Relaxed surfaces of BaGd2Se6 (Immm)

Miller indices refer to the conventional cell with roughly a = 4.1 Å, b = 5.7 Å, c = 21.8 Å. A slab's termination, or an adsorbate's site, needn't be the most stable one. Unless it was free, the lattice is the bulk crystal's, which may come from another functional.

A (107) slab (10 Ba, 20 Gd and 60 Se atoms), relaxed in r2SCAN:
90
Lattice="11.3383 0 0 2.8346 18.283 0 0 0 28.1787" pbc="T T F"
Se 2.364 0.895 6.701
Se 9.051 0.852 6.706
Ba 2.903 17.668 8.289
Se 10.939 17.753 8.389
Se 6.207 17.879 8.414
Se 8.51 5.322 8.881
Se 2.809 5.353 8.901
Gd 2.878 2.542 8.976
Gd 8.476 2.511 8.956
Se 11.343 2.77 9.344
Se 5.678 2.893 9.331
Gd 5.679 5.749 9.792
Gd 11.331 5.732 9.78
Se 4.426 8.489 9.855
Se 10.069 8.466 9.863
Se 12.456 8.525 10.068
Se 6.806 8.555 10.122
Se 4.374 14.435 10.184
Ba 2.877 11.497 10.42
Ba 8.487 11.453 10.482
Se 10.161 14.302 10.773
Se 12.557 14.317 10.819
Se 6.62 14.184 10.988
Gd 5.706 17.063 11.228
Gd 11.266 17.078 11.228
Se 8.508 1.666 11.643
Se 2.832 17.633 11.642
Se 2.841 1.663 11.659
Se 8.486 17.614 11.76
Gd 5.677 2.179 12.142
Gd 11.344 2.194 12.162
Se 1.211 5.004 12.405
Se 4.466 5.028 12.397
Se 6.884 5.003 12.436
Se 10.13 5.004 12.395
Ba 8.547 7.929 12.796
Ba 2.865 7.964 12.761
Se 4.533 10.94 13.228
Se 10.196 10.858 13.241
Se 12.597 10.924 13.303
Se 6.928 10.908 13.409
Gd 11.357 13.706 13.524
Gd 5.692 13.7 13.766
Se 5.66 16.546 13.994
Se 11.353 16.53 13.976
Se 2.874 14.189 14.184
Se 8.508 14.198 14.193
Gd 2.841 17.026 14.601
Gd 8.509 17.036 14.626
Se 1.237 1.524 14.843
Se 6.917 1.537 14.863
Se 4.51 1.596 14.922
Se 10.167 1.583 14.925
Ba 2.865 4.522 15.362
Ba 8.531 4.513 15.388
Se 10.155 7.43 15.767
Se 1.23 7.463 15.753
Se 4.48 7.46 15.77
Se 6.896 7.467 15.806
Gd 5.681 10.25 16.041
Gd 11.36 10.271 16.015
Se 11.352 13.109 16.39
Se 2.853 10.791 16.536
Se 8.526 10.792 16.535
Se 5.686 13.102 16.644
Gd 2.763 13.661 16.954
Gd 8.6 13.661 16.96
Se 12.974 16.453 17.299
Se 4.011 16.435 17.4
Se 7.321 16.427 17.388
Se 9.7 16.454 17.375
Ba 2.833 1.027 17.695
Ba 8.499 1.038 17.728
Se 1.137 3.926 18.074
Se 6.797 3.957 18.106
Se 4.41 4.006 18.304
Se 10.092 3.988 18.319
Gd 5.661 6.731 18.405
Gd 11.347 6.715 18.386
Se 11.343 9.577 18.841
Se 5.673 9.691 18.869
Gd 2.789 9.929 19.216
Gd 8.558 9.922 19.211
Se 2.838 7.129 19.308
Se 8.477 7.123 19.294
Se 2.397 12.976 19.787
Se 8.954 12.977 19.794
Ba 5.677 12.951 19.965
Se 3.248 11.569 21.501
Se 8.102 11.557 21.498

A (114) slab (4 Ba, 8 Gd and 24 Se atoms), relaxed in r2SCAN with the first 16 atoms held:
36
Lattice="7.0803 0 0 -1.5418 12.6499 0 0 0 27.8331" pbc="T T F"
Gd 6.352 1.081 11.776
Se 4.124 3.22 11.974
Se -0.999 11.21 12.185
Ba 1.542 5.356 12.484
Se 2.541 12.151 12.783
Se 6.04 7.491 12.994
Gd 3.811 9.631 13.192
Se 1.5 2.166 13.63
Se 4.124 6.722 14.203
Gd 0.271 11.907 14.641
Se 6.665 1.396 14.839
Se 1.542 9.386 15.05
Ba 4.083 3.532 15.349
Se 5.082 10.327 15.649
Se 1.5 5.668 15.859
Gd -0.728 7.807 16.057
Se 3.825 4.906 7.401
Gd 3.629 2.717 9.236
Se 2.425 5.578 9.218
Se 5.034 0.365 9.272
Ba 5.398 6.846 9.49
Se 1.406 1.259 9.782
Se 3.365 9.314 10.253
Gd 1.332 11.559 10.439
Se 6.087 3.916 10.771
Se 1.236 8.535 11.019
Se 4.395 0.361 16.821
Se -0.463 4.971 17.061
Gd 2.752 9.981 17.393
Se 0.723 12.229 17.582
Se 4.22 7.631 18.053
Ba 0.228 2.044 18.346
Se 3.199 3.315 18.62
Gd 1.996 6.174 18.597
Se 0.59 8.526 18.56
Se 1.795 3.987 20.434

A (105) slab (8 Ba, 16 Gd and 48 Se atoms), relaxed in r2SCAN:
72
Lattice="11.3383 0 0 -2.8346 15.0441 0 0 0 25.5445" pbc="T T F"
Se -0.035 11.707 7.773
Se 5.635 11.707 7.773
Se 4.492 6.076 8.137
Se 10.161 6.076 8.137
Se 4.38 0.069 8.189
Se 10.049 0.069 8.189
Se 1.201 6.076 8.295
Se 6.87 6.076 8.295
Gd -0.024 8.922 8.332
Gd 5.645 8.922 8.332
Se 1.093 0.183 8.445
Se 6.762 0.183 8.445
Ba 2.831 3.162 8.353
Ba 8.501 3.162 8.353
Se 2.809 9.497 8.595
Se 8.478 9.497 8.595
Gd 2.808 12.38 8.587
Gd 8.477 12.38 8.587
Gd -0.012 5.88 11.033
Gd 5.658 5.88 11.033
Se -0.02 8.763 11.056
Se 5.649 8.763 11.056
Ba 2.862 0.051 11.187
Ba 8.531 0.051 11.187
Se 4.529 3.017 11.166
Se 10.198 3.017 11.166
Se 1.254 3.092 11.271
Se 6.923 3.092 11.271
Se -1.628 12.131 11.299
Se 4.041 12.131 11.299
Se 1.633 12.161 11.321
Se 7.302 12.161 11.321
Gd 2.819 9.319 11.497
Gd 8.488 9.319 11.497
Se 2.833 6.483 11.64
Se 8.502 6.483 11.64
Se 0.002 5.763 13.905
Se 5.671 5.763 13.905
Gd 0.015 2.927 14.048
Gd 5.685 2.927 14.048
Se 1.202 0.086 14.224
Se 4.463 0.115 14.245
Se 6.871 0.086 14.224
Se 10.132 0.115 14.245
Se 1.581 9.154 14.273
Se 7.25 9.154 14.273
Se -1.694 9.229 14.378
Se 3.975 9.229 14.378
Ba -0.028 12.195 14.358
Ba 5.641 12.195 14.358
Se 2.855 3.483 14.488
Se 8.524 3.483 14.488
Gd 2.846 6.366 14.512
Gd 8.515 6.366 14.512
Se 0.026 2.75 16.949
Se 5.695 2.75 16.949
Gd -2.808 14.91 16.957
Gd 2.861 14.91 16.957
Se 1.742 12.063 17.099
Se 7.411 12.063 17.099
Gd 2.859 3.324 17.212
Gd 8.528 3.324 17.212
Se 1.634 6.17 17.249
Se 7.303 6.17 17.249
Ba 0.003 9.084 17.192
Ba 5.672 9.084 17.192
Se 4.012 6.17 17.408
Se 9.681 6.17 17.408
Se -1.545 12.178 17.356
Se 4.124 12.178 17.356
Se 2.869 0.539 17.772
Se 8.538 0.539 17.772

A (118) slab (6 Ba, 12 Gd and 36 Se atoms), relaxed in r2SCAN with the first 20 atoms held:
54
Lattice="7.0803 0 0 0.4566 17.2751 0 0 0 27.918" pbc="T T F"
Se 7.08 10.233 11.626
Se 7.122 14.01 12.096
Se 6.04 3.097 12.377
Se 6.081 6.873 12.847
Se 4.124 1.97 13.262
Gd 3.811 5.049 13.274
Gd 4.811 9.387 13.297
Se 4.498 12.466 13.309
Ba 4.539 15.855 13.285
Se 2.541 7.562 13.724
Se 2.582 11.339 14.194
Se 1.5 0.426 14.475
Se 1.542 4.203 14.945
Gd 6.352 2.378 15.372
Gd 0.271 6.716 15.395
Se 7.039 9.795 15.407
Ba 7.08 13.185 15.383
Se 7.122 16.574 15.36
Se 5.082 4.892 15.822
Se 5.123 8.668 16.292
Se 1.193 1.844 8.022
Se 0.999 8.382 8.256
Se 5.548 12.842 8.259
Se 0.825 12.419 8.444
Se 6.4 0.6 8.865
Se 6.137 7.253 9.041
Ba 6.12 3.919 9.145
Gd 6 10.119 9.169
Gd 6.911 15.003 9.509
Se 4.414 16.305 10.024
Se 3.453 5.675 10.254
Se 3.535 9.744 10.605
Se 2.437 15.099 10.932
Ba 1.661 1.232 11.094
Gd 1.305 7.621 11.109
Se 1.565 4.623 11.259
Gd 2.127 12.078 11.385
Se 4.35 14.922 16.491
Se 4.027 1.376 16.862
Gd 2.8 3.863 17.444
Se 2.346 7.393 17.495
Ba 2.68 10.666 17.527
Se 2.424 13.946 17.573
Gd 2.189 16.946 17.569
Se 0.499 2.211 17.986
Se 0.868 5.828 18.504
Se 6.849 12.24 18.54
Ba 5.044 6.774 19.134
Gd 4.99 14.469 19.241
Gd 5.205 1.235 19.34
Se 7.164 16.094 19.323
Se 4.932 11.535 19.796
Se 4.319 3.909 19.851
Se 3.594 16.727 20.069

A (136) slab (8 Ba, 16 Gd and 48 Se atoms), relaxed in r2SCAN:
72
Lattice="12.7435 0 0 5.0918 12.9664 0 0 0 27.8488" pbc="T T F"
Se 7.459 2.857 7.646
Se 8.243 10.958 7.772
Se 9.394 8.909 8.203
Gd 5.63 9.728 8.389
Se 14.029 5.016 8.454
Se 15.523 9.535 8.494
Ba 9.299 0.35 8.816
Se 2.819 1.343 8.952
Se 6.075 7.331 9.437
Gd 5.322 2.325 9.453
Se 11.268 12.448 9.639
Gd 3.327 6.782 9.685
Se 8.242 3.188 9.876
Se 11.951 1.538 10.021
Ba 12.518 9.373 9.961
Se 13.252 6.157 10.391
Se 9.265 9.116 10.676
Se 5.71 11.069 10.697
Gd 8.389 12.043 10.683
Gd 1.465 3.182 10.913
Se 4.157 4.332 10.965
Se 14.776 11.272 11.45
Ba 10.2 5.976 11.648
Se 5.715 0.584 11.716
Se 11.28 2.809 11.976
Se 3.603 7.776 12.236
Gd 6.33 8.744 12.263
Se 2.002 0.865 12.567
Gd 17.133 12.892 12.614
Se 7.027 5.859 12.699
Se 12.606 7.942 13.042
Ba 8.172 2.698 13.169
Se 8.697 10.256 13.299
Se 14.208 12.37 13.534
Se 14.264 4.356 13.651
Gd 4.163 5.357 13.727
Gd 15.02 9.513 14.108
Se 4.919 10.513 14.183
Se 4.975 2.499 14.301
Se 10.485 4.613 14.534
Ba 11.01 12.171 14.666
Se 6.578 6.926 14.792
Se 12.156 9.01 15.134
Gd 2.05 1.977 15.221
Se 12.089 1.037 15.267
Gd 12.853 6.125 15.571
Se 2.836 7.093 15.598
Se 7.903 12.06 15.859
Se 8.376 1.319 16.119
Ba 8.984 8.893 16.185
Se 4.407 3.597 16.385
Se 15.026 10.537 16.87
Gd 4.975 11.687 16.922
Se 13.473 3.8 17.138
Gd 10.794 2.826 17.151
Se 9.918 5.753 17.158
Se 5.929 8.714 17.44
Se 2.14 0.365 17.814
Ba 6.664 5.497 17.873
Se 10.94 11.681 17.959
Gd 15.856 8.086 18.15
Se 7.914 2.421 18.196
Se 13.108 7.538 18.397
Gd 13.861 12.544 18.381
Se 11.272 0.56 18.882
Ba 4.792 1.552 19.019
Se 3.66 5.334 19.34
Gd 13.552 5.142 19.445
Se 5.156 9.85 19.381
Se 9.79 5.96 19.631
Se 10.94 3.911 20.062
Se 11.725 12.012 20.188

A (110) slab (8 Ba, 16 Gd and 48 Se atoms), relaxed in r2SCAN:
72
Lattice="7.0803 0 0 0 21.3433 0 0 0 29.3848" pbc="T T F"
Ba 0.765 0.004 7.939
Se 6.284 5.624 7.929
Se 6.285 15.726 7.929
Se 5.625 7.855 8.484
Se 5.624 13.494 8.48
Se 2.968 2.067 8.65
Se 2.956 19.272 8.655
Gd 4.797 3.831 9.897
Gd 4.796 17.515 9.898
Gd 1.011 6.738 9.961
Gd 1.012 14.608 9.961
Se 3.666 8.258 10.144
Se 3.673 13.091 10.134
Se 0.155 2.104 10.441
Se 0.157 19.242 10.437
Ba 5.826 10.673 11.134
Ba 2.812 0.001 11.198
Se 2.524 4.791 11.26
Se 2.525 16.553 11.262
Se 6.064 5.792 11.549
Se 6.064 15.553 11.548
Se 1.53 8.711 11.906
Se 1.53 12.634 11.904
Se 5.369 1.986 12.056
Se 5.369 19.36 12.055
Gd 3.737 6.782 12.993
Gd 3.738 14.561 12.994
Gd 0.352 3.889 13.126
Gd 0.352 17.455 13.126
Se 5.936 8.669 13.844
Se 5.938 12.676 13.843
Se 2.571 2.042 14.01
Se 2.57 19.303 14.01
Ba 1.472 10.673 14.528
Se 5.058 4.782 14.679
Se 1.565 5.89 14.706
Se 1.565 15.454 14.706
Se 5.058 16.561 14.679
Ba 5.152 -0.001 14.856
Se 4.052 8.63 15.375
Se 4.054 12.712 15.374
Se 0.688 2.003 15.54
Se 0.686 19.339 15.542
Gd 6.271 6.782 16.259
Gd 6.271 14.56 16.258
Gd 2.886 3.89 16.391
Gd 2.886 17.453 16.391
Se 1.255 8.686 17.329
Se 1.255 12.655 17.33
Se 5.093 1.961 17.478
Se 5.093 19.381 17.481
Se 0.559 4.879 17.836
Se 0.559 16.462 17.837
Se 4.099 5.881 18.125
Se 4.098 15.462 18.123
Ba 3.812 10.671 18.187
Ba 0.798 -0.001 18.251
Se 6.469 8.568 18.944
Se 6.467 12.773 18.948
Se 2.958 2.413 19.241
Se 2.951 18.924 19.251
Gd 5.613 3.934 19.424
Gd 5.612 17.407 19.424
Gd 1.827 6.841 19.488
Gd 1.827 14.5 19.486
Se 3.656 8.604 20.735
Se 3.668 12.743 20.73
Se 0.999 2.816 20.901
Se 1 18.521 20.905
Ba 5.859 10.668 21.446
Se 0.339 5.048 21.456
Se 0.338 16.289 21.456

A (116) slab (6 Ba, 12 Gd and 36 Se atoms, net moment 0.2 μB), relaxed in r2SCAN with the first 20 atoms held:
54
Lattice="7.0803 0 0 -2.9975 14.7544 0 0 0 30.0336" pbc="T T F"
Se 0.584 3.684 12.308
Ba 0.543 7.036 12.813
Se 0.501 10.387 13.318
Se 5.082 1.235 13.656
Se 5.04 5.04 13.728
Gd 0.814 13.437 13.744
Gd 2.812 2.98 14.338
Se 1.542 0.428 14.426
Se -1.414 11.377 14.354
Se 3.125 6.029 14.764
Ba 3.084 9.381 15.269
Se 3.042 12.733 15.774
Se 0.543 3.58 16.112
Gd 6.352 1.028 16.201
Se 0.501 7.385 16.184
Gd 5.353 5.325 16.794
Se 1.127 13.722 16.811
Se 4.083 2.773 16.883
Se -1.414 8.375 17.221
Ba -1.456 11.726 17.726
Se 2.792 6.066 8.108
Se 5.107 2.625 8.19
Ba 1.24 3.21 8.329
Se 4.016 11.221 8.672
Se 6.295 0.732 9.091
Gd 2.672 8.863 9.217
Se 0.443 10.44 9.337
Se 0.736 6.496 9.398
Gd 1.892 12.785 9.643
Ba 4.802 4.886 10.489
Se 5.189 8.106 10.765
Se -0.443 13.707 11.064
Se 2.464 2.682 11.209
Gd -1.667 11.084 11.238
Gd 0.3 0.672 12.003
Se 3.154 9.014 11.992
Se 3.164 12.827 12.049
Se 1.544 0.3 18.13
Se 2.971 5.921 18.438
Se 2.89 9.766 18.525
Gd 1.791 3.261 18.74
Se 6.693 1.209 19.191
Se -0.516 5.073 19.343
Gd 0.737 7.618 19.358
Se 1.018 10.649 19.788
Ba 1.241 14.087 20.345
Se 4.033 2.66 20.665
Gd 4.167 5.613 20.89
Se -1.595 12.151 20.926
Gd 3.625 9.871 21.291
Se -1.38 8.024 21.386
Se 2.12 3.679 21.634
Se 2.171 7.55 21.826
Se 3.576 12.564 22.304
